Relaxed structures: amorphous Si62Mg26La12 oxide

A learned potential made each cell by melting and quenching, and set its density. DFT then relaxed only the atoms.

A cell of the glass (La4Mg8O50Si18), relaxed in r2SCAN:
80
Lattice="10.3767 0 0 0 10.3767 0 0 0 10.3767" pbc="T T T"
O 0.461 2.407 0.529
Si 6.751 3.594 0.476
O 3.201 4.695 0.481
Mg 2.344 9.345 0.531
O 5.253 7.035 0.717
O 8.025 8.383 0.684
La 7.48 0.524 0.943
La 3.634 2.151 0.883
O 0.482 5.395 0.897
O 7.801 2.75 1.296
O 1.806 7.682 1.363
O 5.84 4.525 1.479
O 9.642 0.298 1.575
O 1.932 0.621 1.608
Si 0.457 1.315 1.784
Si 5.719 6.106 1.905
Si 0.736 6.687 1.92
Si 8.195 7.741 2.102
Mg 3.076 5.176 2.35
O 5.578 0.808 2.425
O 9.662 7.158 2.406
O 7.176 6.547 2.512
O 3.278 3.33 3.016
O 0.326 2.289 3.107
O 4.62 6.141 3.157
O 7.885 8.976 3.156
O 1.451 6.038 3.335
Si 5.593 0.999 3.999
O 4.075 1.27 4.547
O 6.455 2.312 4.482
Si 3.351 2.735 4.505
O 0.645 0.315 4.598
Si 0.481 1.939 4.682
O 0.386 8.043 4.687
Si 7.496 9.025 4.714
Si 1.066 6.566 4.898
O 6.298 10.135 4.878
O 1.892 2.643 5.2
O 6.562 4.933 5.185
O 7.085 7.603 5.331
O 4.341 3.73 5.417
La 4.805 6.45 5.438
Si 0.075 9.443 5.402
Si 6.01 3.468 5.531
O 10.28 5.609 5.487
Mg 8.226 5.923 5.515
O 8.794 9.627 5.562
O 9.756 2.39 5.763
O 2.395 6.712 5.84
Mg 10.093 4.037 6.725
O 0.832 9.427 6.82
O 6.333 2.966 7.013
O 8.42 4.906 7.199
La 7.548 0.884 7.403
O 5.037 0.718 7.708
Mg 2.509 7.521 8.01
Mg 4.861 2.57 8.224
O 4.303 8.471 8.201
O 4.086 5.797 8.367
O 7.065 6.841 8.39
Si 0.447 9.841 8.365
O 9.235 9.595 8.452
O 0.723 1.073 8.643
Si 8.003 5.543 8.596
O 3.175 3.29 8.764
Si 4.877 9.902 8.793
O 0.073 3.793 8.874
O 1.688 5.724 8.913
O 6.506 9.686 9.132
O 8.67 1.847 9.163
O 9.422 6.183 9.227
Mg 5.302 7.049 9.218
Mg 8.024 8.339 9.197
O 1.465 8.887 9.166
Si 3.127 4.822 9.251
Si 10.211 2.212 9.432
O 7.372 4.583 9.707
Si 0.308 5.264 9.673
O 5.722 2.556 10.074
O 3.991 10.324 10.101

A cell of the glass (La4Mg8O52Si19), relaxed in r2SCAN:
83
Lattice="10.5072 0 0 0 10.5072 0 0 0 10.5072" pbc="T T T"
O 2.584 4.447 0.186
O 9.562 9.399 0.294
Mg 8.152 7.657 0.382
Mg 4.882 8.938 0.415
O 7.812 0.797 0.532
O 5.736 2.384 0.602
La 2.281 6.873 0.615
Si 9.077 0.14 1.324
O 10.254 1.263 1.259
O 0.103 3.841 1.34
O 6.471 8.314 1.39
O 3.209 8.957 1.49
O 7.763 3.828 1.614
Si 6.403 3.055 1.968
O 3.861 6.198 2.094
Si 0.155 2.459 2.263
O 8.501 7.231 2.316
O 1.725 2.409 2.634
O 5.284 4.024 2.594
O 0.949 6.433 2.725
Si 6.989 7.709 2.833
O 8.852 10.258 2.836
O 6.64 1.714 2.928
Si 4.845 5.509 3.121
Si 3.239 9.32 3.05
La 9.272 5.212 3.182
O 6.261 6.302 3.233
O 4.174 1.801 3.404
O 4.79 9.85 3.352
O 2.244 0.025 3.485
O 9.691 2.697 3.502
Si 5.437 0.842 3.703
Si 2.605 1.586 3.689
O 2.711 8.081 3.975
Si 1.388 7.113 4.128
O 7.128 8.524 4.226
Mg 8.41 1.453 4.444
Mg 9.115 8.992 4.354
O 4.28 5.371 4.676
O 0.091 7.768 4.821
O 6.12 0.664 5.116
O 2.369 2.111 5.169
O 1.779 5.95 5.281
O 8.757 5.329 5.406
O 9.087 0.006 5.625
O 7.798 2.822 5.884
Si 3.235 5.49 5.905
Mg 6.1 9.309 5.852
Si 8.246 4.242 6.498
Si 3.012 2.437 6.616
O 3.066 4.078 6.698
Mg 6.493 1.679 6.88
O 8.783 8.258 6.927
O 4.437 1.788 7.021
Si 8.628 9.876 7.05
O 3.512 6.618 7.053
La 10.268 6.647 7.202
O 4.469 9.142 7.153
O 7.086 10.268 7.304
O 7.004 4.791 7.455
O 1.864 1.744 7.553
O 9.454 4.261 7.607
Si 4.37 7.724 7.933
O 5.888 7.119 7.994
Mg 4.291 0.286 8.34
O 9.546 10.366 8.322
Si 6.45 5.758 8.677
O 6.997 2.086 8.881
O 0.476 8.123 9.009
Si 1.79 1.589 9.168
Si 10.502 9.597 9.374
O 5.449 4.875 9.536
O 3.855 7.929 9.463
O 1.242 0.118 9.606
O 7.785 6.168 9.59
O 3.309 1.762 9.652
O 0.75 2.758 9.655
La 8.577 3.818 9.71
O 5.509 0 9.889
O 0.261 5.394 9.866
Si 6.52 1.218 10.152
Mg 4.239 3.501 10.171
Si 1.04 4.14 10.478

A cell of the glass (La4Mg8O52Si19), relaxed in r2SCAN:
83
Lattice="10.5072 0 0 0 10.5072 0 0 0 10.5072" pbc="T T T"
Si 7.654 7.168 0.102
O 8.893 0.636 0.278
Si 8.476 2.258 0.286
O 3.961 1.631 0.36
O 10.007 8.905 0.399
Si 4.75 6.011 0.501
Si 0.656 7.775 0.549
Si 2.669 0.726 0.72
O 6.938 2.423 0.823
O 0.332 6.198 0.855
O 3.456 9.716 0.94
O 5.037 4.486 1.052
O 9.585 2.798 1.296
O 3.987 7.114 1.442
O 8.183 6.878 1.575
Mg 10.262 0.853 1.839
Si 6.163 3.515 1.847
O 1.536 8.259 1.862
Si 3.135 8.416 1.939
O 1.712 0.895 2.003
O 6.234 0.039 2.316
O 7.272 4.394 2.513
La 9.407 5.029 2.521
O 5.278 2.551 2.755
La 7.82 8.547 3.285
Si 5.543 1.062 3.385
O 9.754 0.011 3.527
O 3.444 8.613 3.523
O 5.885 7.622 3.847
O 4.156 0.593 4.003
O 9.237 6.751 4.25
La 2.056 0.296 4.483
Si 4.511 7.855 4.584
O 6.493 1.362 4.707
O 9.898 4.355 4.994
O 3.704 6.525 5.047
Si 9.573 10.332 5.157
O 1.086 6.248 5.346
Si 9.99 5.924 5.421
O 8.175 9.566 5.45
O 2.017 2.497 5.568
O 0.365 9.472 5.644
O 9.643 1.251 5.919
O 4.752 8.77 5.917
Si 5.902 1.773 6.148
O 4.664 2.824 6.087
Mg 0.133 2.903 6.054
Si 2.508 6.223 6.103
Si 3.134 3.129 6.545
O 2.831 4.73 6.721
O 2.713 10.207 6.843
O 5.436 0.425 6.988
O 7.166 2.374 6.991
O 9.471 6.182 6.955
Mg 7.132 9.317 7.084
Si 4.226 9.781 7.098
O 2.414 7.343 7.255
O 7.149 7.47 7.442
Mg 1.078 9.029 7.423
O 7.379 4.824 7.848
Mg 9.249 1.131 7.863
Si 8.094 6.29 7.854
O 0.321 2.398 8.044
O 2.994 2.492 8.068
Si 7.056 3.331 8.323
O 10.047 9.796 8.527
O 4.508 9.185 8.592
O 7.723 10.468 8.68
Mg 3.406 7.567 8.891
Si 1.603 2.351 8.997
O 5.692 3.057 9.056
O 8.364 2.757 9.234
O 8.554 6.491 9.442
O 3.713 5.737 9.787
O 1.64 7.639 9.766
Si 8.944 9.726 9.752
O 1.695 0.955 9.896
Mg 3.983 3.424 9.851
O 1.875 3.621 9.976
Mg 1.648 5.529 10.046
La 5.806 0.189 10.352
O 7.612 8.801 10.398
O 6.093 6.7 10.468

A cell of the glass (La4Mg7O51Si19), relaxed in r2SCAN:
81
Lattice="10.4424 0 0 0 10.4424 0 0 0 10.4424" pbc="T T T"
Mg 1.885 7.705 0.27
Mg 9.434 6.328 0.595
O 10.35 8.043 0.6
O 6.752 2.023 0.744
Si 9.733 9.536 0.712
O 8.169 9.557 1.025
Mg 0.259 3.521 1.079
Mg 5.112 6.917 1.252
O 2.76 0.308 1.4
O 8.835 4.6 1.511
O 3.16 6.974 1.575
O 0.142 10.416 1.765
Si 1.494 0.681 2.327
Si 6.354 2.015 2.325
O 1.195 2.28 2.408
O 4.911 2.824 2.359
O 6.406 7.646 2.633
Mg 7.342 9.386 2.812
O 6.321 0.55 2.883
O 2.987 4.628 2.851
O 5.473 5.398 2.897
Si 2.584 6.259 2.917
O 7.399 3.04 3.113
Si 8.481 4.23 3.059
O 1.002 6.339 3.073
Si 4.495 4.115 3.2
Si 6.507 6.438 3.67
O 7.934 5.632 3.76
O 1.83 10.433 3.768
O 9.838 3.989 3.867
Mg 1.121 3.184 4.149
O 3.41 6.837 4.215
O 8.47 8.799 4.258
O 4.646 3.811 4.762
O 3.397 1.548 5.077
La 10.363 6.074 5.119
Si 2.068 0.602 5.243
O 6.22 6.764 5.225
O 0.654 1.578 5.339
O 1.643 4.327 5.638
Si 4.461 2.569 5.783
Si 3.192 7.044 5.817
Si 8.4 8.928 5.822
O 8.556 2.206 6.042
O 1.644 7.419 6.034
O 5.944 2.093 6.179
Si 9.831 1.292 6.364
O 4.309 8.129 6.362
O 6.848 9.066 6.423
O 9.371 10.158 6.382
Si 5.871 7.754 6.465
O 2.068 10.137 6.512
O 9.022 7.617 6.574
O 3.55 5.732 6.7
Si 2.66 4.38 6.908
Si 7.271 2.599 7.001
O 3.694 3.141 7.068
O 7.408 4.16 7.441
Mg 8.271 6.005 7.593
O 10.127 5.486 7.673
O 10.424 1.576 7.821
O 6.31 6.908 7.808
La 0.841 8.792 7.827
O 1.927 4.348 8.34
O 7.304 1.781 8.406
Si 0.835 5.442 8.811
O 1.548 6.889 8.965
Si 0.08 1.379 9.415
Si 6.45 6.802 9.476
O 8.061 6.432 9.56
O 4.302 0.627 9.72
O 2.268 9.326 9.701
O 9.927 10.28 9.656
O 1.653 1.429 9.796
La 6.434 0.07 9.863
La 7.538 3.726 9.914
Si 2.819 0.318 10.203
O 9.695 2.459 10.238
O 5.875 8.13 10.165
O 0.342 5.088 10.32
O 5.767 5.567 10.259

A cell of the glass (La2Mg8O49Si19), relaxed in r2SCAN:
78
Lattice="10.2305 0 0 0 10.2305 0 0 0 10.2305" pbc="T T T"
O 7.473 4.431 0.297
O 9.807 5.786 0.437
O 5.135 3.295 0.548
Si 8.246 5.837 0.536
Mg 5.827 7.601 0.531
Mg 4.108 1.619 1.001
Si 3.336 5.873 1.017
Mg 7.199 0.286 1.169
O 2.271 7.083 1.278
O 4.876 6.13 1.43
Mg 0.668 0.969 1.549
O 8.915 1.114 1.754
Mg 0.902 5.614 1.772
O 6.783 8.699 1.818
O 2.815 4.618 1.915
O 7.787 6.355 2.021
O 5.64 1.007 2.126
O 2.42 1.503 2.15
Mg 4.94 4.302 2.307
Si 7.646 7.784 2.804
O 9.084 8.55 2.996
Si 8.964 1.74 3.246
O 9.825 3.077 3.333
Si 5.845 1.553 3.622
O 0.443 5.871 3.579
O 4.895 2.896 3.702
O 10.078 0.594 3.919
O 7.468 1.786 3.883
La 2.425 2.487 4.141
O 7.064 7.54 4.276
Si 9.802 9.244 4.264
O 0.943 8.42 4.504
O 5.393 0.446 4.729
Mg 9.555 4.538 4.65
Si 1.115 6.8 4.69
O 2.68 6.485 4.867
O 7.759 5.098 5.057
O 5.18 6.057 5.072
Si 6.793 6.304 5.323
O 4.085 8.542 5.646
O 8.857 9.192 5.564
O 0.91 3.437 5.721
Si 3.976 6.919 5.736
Si 4.434 10.117 5.905
O 3.185 0.94 6.009
O 0.265 6.283 5.976
O 6.765 6.901 6.876
O 7.858 0.934 7.046
Si 8.739 9.806 7.039
O 9.122 3.216 7.31
Si 0.516 3.412 7.266
O 3.788 6.441 7.277
O 5.165 10.165 7.354
O 0.018 10.194 7.541
Si 0.295 6.211 7.607
O 3.58 3.752 7.694
Mg 3.269 1.898 7.804
O 0.919 4.776 8.021
O 8.965 6.11 7.968
Si 8.116 2.174 8.066
Si 7.766 7.147 8.109
O 8.175 8.705 8.059
O 1.218 2.164 8.15
O 1.028 7.485 8.168
Si 3.985 5.159 8.285
O 6.764 2.835 8.59
Si 0.277 0.949 8.796
O 5.534 5.096 8.829
Si 5.14 10.059 8.986
O 9.097 1.601 9.259
O 3.828 0.776 9.391
O 4.698 8.55 9.485
O 3.17 5.709 9.619
La 2.34 8.415 9.601
O 6.488 0.259 9.659
Si 6.182 3.883 9.699
O 7.403 6.908 9.719
O 0.982 0.214 10.021

A cell of the glass (La4Mg8O50Si18), relaxed in r2SCAN:
80
Lattice="10.3767 0 0 0 10.3767 0 0 0 10.3767" pbc="T T T"
Si 9.476 2.92 0.118
O 1.543 5.813 0.118
O 9.488 6.667 0.212
O 5.52 8.563 0.332
O 3.769 4.194 0.366
Mg 1.429 9.954 0.65
Si 9.596 8.219 0.697
O 8.057 8.731 0.853
O 0.44 2.605 0.96
O 8.146 3.042 1.009
O 2.924 8.624 0.99
O 5.684 0.884 1.647
O 5.911 4.319 1.689
Mg 1.996 6.967 1.926
Si 4.331 4.575 1.952
O 0.236 8.254 1.99
O 2.036 0.906 2.057
O 3.614 5.963 2.153
Si 0.795 1.907 2.367
O 9.98 0.88 2.776
Mg 7.381 3.683 2.839
Si 6.195 0.528 3.11
O 3.979 3.436 3.09
La 3.374 9.89 3.269
O 7.588 1.191 3.518
O 0.846 3.09 3.474
O 6.107 9.283 3.461
O 7.325 6.727 3.771
O 2.156 7.597 3.834
O 8.945 4.522 3.981
Mg 0.178 8.509 4.001
Si 9.062 0.782 4.128
O 5.001 1.172 4.095
Si 4.765 2.852 4.426
O 4.793 7.265 4.381
Si 6.316 7.897 4.362
O 6.277 3.45 4.567
Si 10.18 3.502 4.674
O 9.135 9.698 4.732
O 1.571 10.16 4.675
Si 8.426 5.939 4.762
O 9.391 2.104 5.047
O 9.659 6.964 4.978
Si 3.263 7.29 4.992
O 3.928 2.965 5.742
O 3.329 8.745 5.805
O 0.44 4.223 5.89
O 6.732 8.164 5.886
O 3.09 6.172 6.096
O 7.699 5.529 6.159
Si 2.053 9.75 6.168
Mg 6.893 3.686 6.565
Mg 1.485 5.385 6.946
O 2.781 0.55 7.02
La 8.976 8.136 6.997
O 0.86 9.153 7.05
La 5.496 6.608 7.365
O 8.846 0.035 7.6
Mg 3.946 3.34 7.576
O 5.551 4.494 7.812
O 7.196 2.278 8.01
O 0.211 6.335 8.161
O 2.677 4.648 8.404
Mg 0.244 0.077 8.51
Si 8.041 1.033 8.536
Si 3.221 0.503 8.596
O 7.165 7.976 8.74
O 4.213 1.749 8.819
O 3.844 9.363 8.931
O 1.867 0.602 9.447
O 9.312 1.646 9.447
O 7.042 0.165 9.557
O 9.833 4.257 9.642
Si 0.057 5.76 9.64
O 3.852 6.764 9.605
Si 2.987 5.314 9.822
Si 6.962 8.936 10.027
O 10.324 9.157 9.982
Si 4.012 8.328 10.186
La 5.896 2.558 10.318
